Relaxed surfaces of Ti4SiN3 (P63/mmc)

Miller indices refer to the conventional cell with roughly a = 3.0 Å, c = 22.6 Å. A slab's termination, or an adsorbate's site, needn't be the most stable one. Unless it was free, the lattice is the bulk crystal's, which may come from another functional.

A (10-10) slab (18 N, 6 Si and 24 Ti atoms), relaxed in RPBE with the first 32 atoms held:
48
Lattice="3.0204 0 0 0 22.7234 0 0 0 26.9069" pbc="T T F"
N 0 0 10.838
N 0 11.362 10.838
Ti 0 15.001 10.838
Ti 0 19.084 10.838
Ti 1.51 1.256 11.71
Ti 1.51 10.106 11.71
N 1.51 13.838 11.71
N 1.51 20.247 11.71
N 0 2.476 12.582
N 0 8.886 12.582
Ti 0 12.617 12.582
Si 0 17.043 12.582
Ti 0 21.468 12.582
N 1.51 0 13.453
Ti 1.51 3.64 13.453
Ti 1.51 7.722 13.453
N 1.51 11.362 13.453
Ti 1.51 15.001 13.453
Ti 1.51 19.084 13.453
Ti 0 1.256 14.325
Si 0 5.681 14.325
Ti 0 10.106 14.325
N 0 13.838 14.325
N 0 20.247 14.325
N 1.51 2.476 15.197
N 1.51 8.886 15.197
Ti 1.51 12.617 15.197
Ti 1.51 21.468 15.197
N 0 0 16.069
Ti 0 3.64 16.069
Ti 0 7.722 16.069
N 0 11.362 16.069
Si 0 17.043 7.498
Ti 1.51 15.003 8.364
Ti 1.51 19.082 8.364
N 0 13.766 9.024
N 0 20.319 9.024
Si 1.51 17.043 9.954
Ti 1.51 12.671 10.066
Ti 1.51 21.414 10.066
Ti 1.51 1.309 16.841
Ti 1.51 10.053 16.841
Si 1.51 5.681 16.953
N 0 2.404 17.883
N 0 8.958 17.883
Ti 1.51 3.641 18.543
Ti 1.51 7.72 18.543
Si 0 5.681 19.409

A (10-10) slab with F added as an adsorbate (1 F, 36 N, 12 Si and 48 Ti atoms), relaxed in RPBE with the first 80 atoms held:
97
Lattice="6.0409 0 0 0 22.7234 0 0 0 26.9069" pbc="T T F"
Si 0 17.043 6.248
Si 3.02 17.043 6.248
Ti 1.51 15.003 7.114
Ti 4.531 15.003 7.114
Ti 1.51 19.082 7.114
Ti 4.531 19.082 7.114
N 0 13.766 7.774
N 3.02 13.766 7.774
N 0 20.319 7.774
N 3.02 20.319 7.774
Si 1.51 17.043 8.704
Si 4.531 17.043 8.704
Ti 1.51 12.671 8.816
Ti 4.531 12.671 8.816
Ti 1.51 21.414 8.816
Ti 4.531 21.414 8.816
N 0 0 9.588
N 3.02 0 9.588
N 0 11.362 9.588
N 3.02 11.362 9.588
Ti 0 15.001 9.588
Ti 3.02 15.001 9.588
Ti 0 19.084 9.588
Ti 3.02 19.084 9.588
Ti 1.51 1.256 10.46
Ti 4.531 1.256 10.46
Ti 1.51 10.106 10.46
Ti 4.531 10.106 10.46
N 1.51 13.838 10.46
N 4.531 13.838 10.46
N 1.51 20.247 10.46
N 4.531 20.247 10.46
N 0 2.476 11.332
N 3.02 2.476 11.332
N 0 8.886 11.332
N 3.02 8.886 11.332
Ti 0 12.617 11.332
Ti 3.02 12.617 11.332
Si 0 17.043 11.332
Si 3.02 17.043 11.332
Ti 0 21.468 11.332
Ti 3.02 21.468 11.332
N 1.51 0 12.203
N 4.531 0 12.203
Ti 1.51 3.64 12.203
Ti 4.531 3.64 12.203
Ti 1.51 7.722 12.203
Ti 4.531 7.722 12.203
N 1.51 11.362 12.203
N 4.531 11.362 12.203
Ti 1.51 15.001 12.203
Ti 4.531 15.001 12.203
Ti 1.51 19.084 12.203
Ti 4.531 19.084 12.203
Ti 0 1.256 13.075
Ti 3.02 1.256 13.075
Si 0 5.681 13.075
Si 3.02 5.681 13.075
Ti 0 10.106 13.075
Ti 3.02 10.106 13.075
N 0 13.838 13.075
N 3.02 13.838 13.075
N 0 20.247 13.075
N 3.02 20.247 13.075
N 1.51 2.476 13.947
N 4.531 2.476 13.947
N 1.51 8.886 13.947
N 4.531 8.886 13.947
Ti 1.51 12.617 13.947
Ti 4.531 12.617 13.947
Ti 1.51 21.468 13.947
Ti 4.531 21.468 13.947
N 0 0 14.819
N 3.02 0 14.819
Ti 0 3.64 14.819
Ti 3.02 3.64 14.819
Ti 0 7.722 14.819
Ti 3.02 7.722 14.819
N 0 11.362 14.819
N 3.02 11.362 14.819
F 1.51 13.708 15.492
Ti 1.51 1.31 15.592
Ti 4.531 1.31 15.592
Ti 1.51 10.074 15.587
Ti 4.531 10.063 15.588
Si 1.51 5.682 15.704
Si 4.531 5.682 15.707
N 0 2.406 16.634
N 3.02 2.406 16.634
N 0 8.961 16.629
N 3.021 8.961 16.629
Ti 1.51 3.643 17.294
Ti 4.531 3.643 17.295
Ti 1.51 7.725 17.292
Ti 4.531 7.724 17.295
Si 0 5.685 18.162
Si 3.02 5.685 18.162

A (10-10) slab with F added as an adsorbate (1 F, 36 N, 12 Si and 48 Ti atoms), relaxed in RPBE with the first 80 atoms held:
97
Lattice="6.0409 0 0 0 22.7234 0 0 0 26.9069" pbc="T T F"
Si 0 17.043 6.248
Si 3.02 17.043 6.248
Ti 1.51 15.003 7.114
Ti 4.531 15.003 7.114
Ti 1.51 19.082 7.114
Ti 4.531 19.082 7.114
N 0 13.766 7.774
N 3.02 13.766 7.774
N 0 20.319 7.774
N 3.02 20.319 7.774
Si 1.51 17.043 8.704
Si 4.531 17.043 8.704
Ti 1.51 12.671 8.816
Ti 4.531 12.671 8.816
Ti 1.51 21.414 8.816
Ti 4.531 21.414 8.816
N 0 0 9.588
N 3.02 0 9.588
N 0 11.362 9.588
N 3.02 11.362 9.588
Ti 0 15.001 9.588
Ti 3.02 15.001 9.588
Ti 0 19.084 9.588
Ti 3.02 19.084 9.588
Ti 1.51 1.256 10.46
Ti 4.531 1.256 10.46
Ti 1.51 10.106 10.46
Ti 4.531 10.106 10.46
N 1.51 13.838 10.46
N 4.531 13.838 10.46
N 1.51 20.247 10.46
N 4.531 20.247 10.46
N 0 2.476 11.332
N 3.02 2.476 11.332
N 0 8.886 11.332
N 3.02 8.886 11.332
Ti 0 12.617 11.332
Ti 3.02 12.617 11.332
Si 0 17.043 11.332
Si 3.02 17.043 11.332
Ti 0 21.468 11.332
Ti 3.02 21.468 11.332
N 1.51 0 12.203
N 4.531 0 12.203
Ti 1.51 3.64 12.203
Ti 4.531 3.64 12.203
Ti 1.51 7.722 12.203
Ti 4.531 7.722 12.203
N 1.51 11.362 12.203
N 4.531 11.362 12.203
Ti 1.51 15.001 12.203
Ti 4.531 15.001 12.203
Ti 1.51 19.084 12.203
Ti 4.531 19.084 12.203
Ti 0 1.256 13.075
Ti 3.02 1.256 13.075
Si 0 5.681 13.075
Si 3.02 5.681 13.075
Ti 0 10.106 13.075
Ti 3.02 10.106 13.075
N 0 13.838 13.075
N 3.02 13.838 13.075
N 0 20.247 13.075
N 3.02 20.247 13.075
N 1.51 2.476 13.947
N 4.531 2.476 13.947
N 1.51 8.886 13.947
N 4.531 8.886 13.947
Ti 1.51 12.617 13.947
Ti 4.531 12.617 13.947
Ti 1.51 21.468 13.947
Ti 4.531 21.468 13.947
N 0 0 14.819
N 3.02 0 14.819
Ti 0 3.64 14.819
Ti 3.02 3.64 14.819
Ti 0 7.722 14.819
Ti 3.02 7.722 14.819
N 0 11.362 14.819
N 3.02 11.362 14.819
Ti 1.511 1.32 15.599
Ti 4.53 1.32 15.599
Ti 1.511 10.041 15.599
Ti 4.53 10.041 15.599
Si 1.52 5.681 15.679
Si 4.521 5.681 15.679
N 0 2.429 16.624
N 3.02 2.42 16.642
N 0 8.933 16.624
N 3.02 8.942 16.642
Ti 1.505 3.684 17.284
Ti 4.535 3.684 17.284
Ti 1.505 7.678 17.284
Ti 4.535 7.678 17.284
Si 3.02 5.681 18.119
Si 0 5.681 18.575
F 0 5.681 20.245

A (10-10) slab (36 N, 12 Si and 48 Ti atoms), relaxed in RPBE with the first 80 atoms held:
96
Lattice="6.0409 0 0 0 22.7234 0 0 0 26.9069" pbc="T T F"
Si 0 17.043 6.248
Si 3.02 17.043 6.248
Ti 1.51 15.003 7.114
Ti 4.531 15.003 7.114
Ti 1.51 19.082 7.114
Ti 4.531 19.082 7.114
N 0 13.766 7.774
N 3.02 13.766 7.774
N 0 20.319 7.774
N 3.02 20.319 7.774
Si 1.51 17.043 8.704
Si 4.531 17.043 8.704
Ti 1.51 12.671 8.816
Ti 4.531 12.671 8.816
Ti 1.51 21.414 8.816
Ti 4.531 21.414 8.816
N 0 0 9.588
N 3.02 0 9.588
N 0 11.362 9.588
N 3.02 11.362 9.588
Ti 0 15.001 9.588
Ti 3.02 15.001 9.588
Ti 0 19.084 9.588
Ti 3.02 19.084 9.588
Ti 1.51 1.256 10.46
Ti 4.531 1.256 10.46
Ti 1.51 10.106 10.46
Ti 4.531 10.106 10.46
N 1.51 13.838 10.46
N 4.531 13.838 10.46
N 1.51 20.247 10.46
N 4.531 20.247 10.46
N 0 2.476 11.332
N 3.02 2.476 11.332
N 0 8.886 11.332
N 3.02 8.886 11.332
Ti 0 12.617 11.332
Ti 3.02 12.617 11.332
Si 0 17.043 11.332
Si 3.02 17.043 11.332
Ti 0 21.468 11.332
Ti 3.02 21.468 11.332
N 1.51 0 12.203
N 4.531 0 12.203
Ti 1.51 3.64 12.203
Ti 4.531 3.64 12.203
Ti 1.51 7.722 12.203
Ti 4.531 7.722 12.203
N 1.51 11.362 12.203
N 4.531 11.362 12.203
Ti 1.51 15.001 12.203
Ti 4.531 15.001 12.203
Ti 1.51 19.084 12.203
Ti 4.531 19.084 12.203
Ti 0 1.256 13.075
Ti 3.02 1.256 13.075
Si 0 5.681 13.075
Si 3.02 5.681 13.075
Ti 0 10.106 13.075
Ti 3.02 10.106 13.075
N 0 13.838 13.075
N 3.02 13.838 13.075
N 0 20.247 13.075
N 3.02 20.247 13.075
N 1.51 2.476 13.947
N 4.531 2.476 13.947
N 1.51 8.886 13.947
N 4.531 8.886 13.947
Ti 1.51 12.617 13.947
Ti 4.531 12.617 13.947
Ti 1.51 21.468 13.947
Ti 4.531 21.468 13.947
N 0 0 14.819
N 3.02 0 14.819
Ti 0 3.64 14.819
Ti 3.02 3.64 14.819
Ti 0 7.722 14.819
Ti 3.02 7.722 14.819
N 0 11.362 14.819
N 3.02 11.362 14.819
Ti 1.51 1.309 15.59
Ti 4.531 1.31 15.591
Ti 1.51 10.052 15.591
Ti 4.531 10.052 15.591
Si 1.51 5.681 15.704
Si 4.531 5.681 15.704
N 0 2.404 16.635
N 3.021 2.404 16.635
N 0 8.958 16.634
N 3.021 8.958 16.634
Ti 1.51 3.64 17.294
Ti 4.531 3.642 17.293
Ti 1.51 7.721 17.293
Ti 4.531 7.72 17.294
Si 0.002 5.681 18.162
Si 3.018 5.681 18.162
